Relaxed structures from a DFT study of gaseous PtF6; name: platinum hexafluoride

They can include metastable forms and fragments. An ion may have rearranged or come apart. Learned potentials proposed many of the starting structures.

The cation of PtF6 (6 F and 1 Pt atoms, charge +1, quartet), relaxed in ωB97X-D3(BJ):
7
pbc="F F F"
Pt 0 0 0
F 0.489 -1.707 0.356
F -1.602 -0.586 -0.608
F -0.489 1.707 -0.356
F 0.688 -0.15 -1.668
F 1.602 0.586 0.608
F -0.688 0.151 1.668

The anion of PtF6 (6 F and 1 Pt atoms, charge -1, doublet), relaxed in ωB97X-D3(BJ):
7
pbc="F F F"
Pt 0 0 0
F 0.159 1.73 0.698
F -1.22 0.653 -1.336
F -1.44 -0.331 1.15
F 1.442 0.334 -1.147
F 1.219 -0.656 1.336
F -0.16 -1.729 -0.701
